Relaxed surfaces of Co3Se4 (Fd-3m)

Miller indices refer to the conventional cell with roughly a = 10.0 Å. A slab's termination, or an adsorbate's site, needn't be the most stable one. Unless it was free, the lattice is the bulk crystal's, which may come from another functional.

A (111) slab (24 Co and 32 Se atoms), relaxed in RPBE:
56
Lattice="7.0835 0 0 0 12.269 0 0 0 25.5874" pbc="T T F"
Se 3.389 6.285 8.224
Se 1.609 2.842 8.263
Se 5.6 2.896 8.336
Se 5.466 9.066 8.322
Se 3.528 0.142 8.436
Se 6.961 5.992 8.431
Se 0.216 11.892 8.39
Se 1.49 9.365 8.505
Co 3.601 2.316 9.149
Co 5.001 4.943 9.066
Co 3.446 8.406 9.087
Co 1.808 4.939 9.176
Co 5.312 11.184 9.201
Co 1.624 0.849 9.739
Co 5.582 7.252 9.864
Co 5.449 3.048 10.65
Co 1.785 9.239 10.724
Se 0.203 1.915 11.375
Se 5.293 5.226 11.418
Se 3.657 8.136 11.445
Se 7.026 8.157 11.429
Se 1.784 11.417 11.404
Se 3.543 2.049 11.461
Se 1.766 5.111 11.509
Se 5.329 11.244 11.517
Co 3.567 0.008 12.749
Co 0.025 0.001 12.814
Co 1.828 3.078 12.775
Co 3.545 6.084 12.792
Co 0.003 6.193 12.771
Co 5.37 9.2 12.788
Se 1.787 1.034 14.046
Se 0.115 4.141 14.118
Se 3.485 4.121 14.134
Se 1.751 7.052 14.145
Se 5.307 7.167 14.054
Se 0.001 10.228 14.101
Se 5.325 0.86 14.158
Se 3.745 10.362 14.188
Co 5.327 3.038 14.839
Co 1.907 9.229 14.913
Co 2.04 5.025 15.699
Co 5.166 11.428 15.824
Co 1.77 1.094 16.362
Co 5.35 7.339 16.387
Co 0.059 9.962 16.414
Co 6.989 3.871 16.476
Co 1.46 7.334 16.497
Se 5.033 2.912 17.058
Se 3.42 6.285 17.132
Se 7.069 12.136 17.126
Se 3.757 0.386 17.173
Se 1.925 3.212 17.242
Se 2.058 9.382 17.227
Se 6.93 5.991 17.339
Se 5.15 9.436 17.3

A (111) slab with F added as an adsorbate (24 Co, 1 F and 32 Se atoms, net moment 1 μB), relaxed in RPBE with the first 31 atoms held:
57
Lattice="7.0835 0 0 0 12.269 0 0 0 25.5874" pbc="T T F"
Se 1.609 2.842 7.013
Se 3.389 6.285 6.974
Se 5.6 2.896 7.086
Se 5.466 9.066 7.072
Se 0.216 11.892 7.14
Se 3.528 0.142 7.186
Se 6.961 5.992 7.181
Se 1.49 9.365 7.255
Co 5.001 4.943 7.816
Co 3.446 8.406 7.837
Co 3.601 2.316 7.899
Co 1.808 4.939 7.926
Co 5.312 11.184 7.951
Co 1.624 0.849 8.489
Co 5.582 7.252 8.614
Co 5.449 3.048 9.4
Co 1.785 9.239 9.474
Se 0.203 1.915 10.125
Se 3.543 2.049 10.211
Se 5.293 5.226 10.168
Se 3.657 8.136 10.195
Se 7.026 8.157 10.179
Se 1.784 11.417 10.154
Se 1.766 5.111 10.259
Se 5.329 11.244 10.267
Co 3.567 0.008 11.499
Co 1.828 3.078 11.525
Co 3.545 6.084 11.542
Co 0.003 6.193 11.521
Co 5.37 9.2 11.538
Co 0.025 0.001 11.564
Se 1.772 1.038 12.796
Se 3.588 4.049 12.83
Se 5.309 7.163 12.808
Se 0.031 10.214 12.818
Se 0.112 4.239 12.857
Se 1.753 7.043 12.865
Se 3.711 10.329 12.928
Se 5.312 0.859 12.966
Co 5.435 3.061 13.737
Co 1.883 9.173 13.679
Co 2.089 4.962 14.253
Co 5.029 11.411 14.611
Co 1.613 1.096 15.084
Co 7.074 9.955 15.109
Co 6.791 4.686 15.189
Co 1.276 7.164 15.227
Co 5.411 7.184 15.156
Se 3.423 0.138 15.835
Se 1.478 3.271 15.753
Se 3.373 6.19 15.775
Se 5.012 3.522 15.916
Se 6.948 12.102 15.857
Se 1.922 9.224 15.986
Se 5.106 9.319 15.964
Se 6.862 6.348 16.736
F 5.689 2.308 17.173

A (111) slab with F added as an adsorbate (24 Co, 1 F and 32 Se atoms, net moment 0.3 μB), relaxed in RPBE with the first 31 atoms held:
57
Lattice="7.0835 0 0 0 12.269 0 0 0 25.5874" pbc="T T F"
Se 1.609 2.842 7.013
Se 3.389 6.285 6.974
Se 5.6 2.896 7.086
Se 5.466 9.066 7.072
Se 0.216 11.892 7.14
Se 3.528 0.142 7.186
Se 6.961 5.992 7.181
Se 1.49 9.365 7.255
Co 5.001 4.943 7.816
Co 3.446 8.406 7.837
Co 3.601 2.316 7.899
Co 1.808 4.939 7.926
Co 5.312 11.184 7.951
Co 1.624 0.849 8.489
Co 5.582 7.252 8.614
Co 5.449 3.048 9.4
Co 1.785 9.239 9.474
Se 0.203 1.915 10.125
Se 3.543 2.049 10.211
Se 5.293 5.226 10.168
Se 3.657 8.136 10.195
Se 7.026 8.157 10.179
Se 1.784 11.417 10.154
Se 1.766 5.111 10.259
Se 5.329 11.244 10.267
Co 3.567 0.008 11.499
Co 1.828 3.078 11.525
Co 3.545 6.084 11.542
Co 0.003 6.193 11.521
Co 5.37 9.2 11.538
Co 0.025 0.001 11.564
Se 1.781 1.014 12.784
Se 0.05 4.15 12.753
Se 1.804 7.074 12.786
Se 5.344 7.174 12.793
Se 0 10.24 12.841
Se 5.31 0.86 12.937
Se 3.708 10.319 12.925
Se 3.405 4.17 13.019
Co 5.355 3.072 13.618
Co 1.871 9.147 13.655
Co 5.092 11.375 14.561
Co 1.676 0.818 15.058
Co 6.977 4.46 15.086
Co 1.662 7.031 15.119
Co 5.713 7.36 15.112
Co 0.08 10.024 15.135
Co 3.008 4.443 15.358
Se 1.372 2.882 15.786
Se 5.051 3.343 15.833
Se 3.614 0.195 15.93
Se 3.762 6.525 15.902
Se 1.967 9.163 15.947
Se 6.917 12.128 15.948
Se 5.206 9.419 16.028
Se 0.057 6.223 16.52
F 2.755 4.489 17.285

A (111) slab with F added as an adsorbate (24 Co, 1 F and 32 Se atoms), relaxed in RPBE with the first 31 atoms held:
57
Lattice="7.0835 0 0 0 12.269 0 0 0 25.5874" pbc="T T F"
Se 1.609 2.842 7.013
Se 3.389 6.285 6.974
Se 5.6 2.896 7.086
Se 5.466 9.066 7.072
Se 0.216 11.892 7.14
Se 3.528 0.142 7.186
Se 6.961 5.992 7.181
Se 1.49 9.365 7.255
Co 5.001 4.943 7.816
Co 3.446 8.406 7.837
Co 3.601 2.316 7.899
Co 1.808 4.939 7.926
Co 5.312 11.184 7.951
Co 1.624 0.849 8.489
Co 5.582 7.252 8.614
Co 5.449 3.048 9.4
Co 1.785 9.239 9.474
Se 0.203 1.915 10.125
Se 3.543 2.049 10.211
Se 5.293 5.226 10.168
Se 3.657 8.136 10.195
Se 7.026 8.157 10.179
Se 1.784 11.417 10.154
Se 1.766 5.111 10.259
Se 5.329 11.244 10.267
Co 3.567 0.008 11.499
Co 1.828 3.078 11.525
Co 3.545 6.084 11.542
Co 0.003 6.193 11.521
Co 5.37 9.2 11.538
Co 0.025 0.001 11.564
Se 3.735 3.997 12.747
Se 1.732 1.063 12.813
Se 1.763 7.082 12.848
Se 5.318 7.172 12.797
Se 0.006 10.226 12.804
Se 0.204 4.22 12.854
Se 3.688 10.345 12.94
Se 5.273 0.765 12.994
Co 5.542 2.94 13.673
Co 1.845 9.235 13.701
Co 2.357 5.047 14.166
Co 4.852 11.39 14.756
Co 5.386 7.367 15.115
Co 6.958 9.888 15.075
Co 1.251 1.38 15.164
Co 0.283 4.027 15.169
Co 1.453 7.247 15.171
Se 6.018 2.436 15.844
Se 2.331 3.342 15.803
Se 3.472 6.317 15.765
Se 2.977 12.224 15.838
Se 1.814 9.298 16.049
Se 6.768 11.991 15.997
Se 6.921 6.019 16.121
Se 5.019 9.395 16.101
F 3.621 0.771 17.38

A (111) slab (24 Co and 32 Se atoms, net moment 0.4 μB), relaxed in RPBE with the first 31 atoms held:
56
Lattice="7.0835 0 0 0 12.269 0 0 0 25.5874" pbc="T T F"
Se 1.609 2.842 7.013
Se 3.389 6.285 6.974
Se 5.6 2.896 7.086
Se 5.466 9.066 7.072
Se 0.216 11.892 7.14
Se 3.528 0.142 7.186
Se 6.961 5.992 7.181
Se 1.49 9.365 7.255
Co 5.001 4.943 7.816
Co 3.446 8.406 7.837
Co 3.601 2.316 7.899
Co 1.808 4.939 7.926
Co 5.312 11.184 7.951
Co 1.624 0.849 8.489
Co 5.582 7.252 8.614
Co 5.449 3.048 9.4
Co 1.785 9.239 9.474
Se 0.203 1.915 10.125
Se 3.543 2.049 10.211
Se 5.293 5.226 10.168
Se 3.657 8.136 10.195
Se 7.026 8.157 10.179
Se 1.784 11.417 10.154
Se 1.766 5.111 10.259
Se 5.329 11.244 10.267
Co 3.567 0.008 11.499
Co 1.828 3.078 11.525
Co 3.545 6.084 11.542
Co 0.003 6.193 11.521
Co 5.37 9.2 11.538
Co 0.025 0.001 11.564
Se 1.779 1.036 12.799
Se 3.579 4.049 12.81
Se 5.306 7.172 12.808
Se 5.313 0.859 12.943
Se 0.111 4.231 12.868
Se 1.755 7.046 12.875
Se 0.022 10.23 12.852
Se 3.713 10.333 12.932
Co 5.415 3.046 13.713
Co 1.893 9.175 13.699
Co 2.086 4.97 14.232
Co 5.091 11.394 14.573
Co 1.696 1.075 15.102
Co 5.441 7.182 15.156
Co 0.04 10.002 15.157
Co 6.854 4.571 15.258
Co 1.331 7.162 15.252
Se 1.637 3.261 15.766
Se 3.411 6.127 15.763
Se 3.547 0.177 15.878
Se 5.159 3.258 15.931
Se 6.973 12.17 15.883
Se 1.962 9.217 16.009
Se 5.146 9.321 15.954
Se 6.887 6.313 16.729
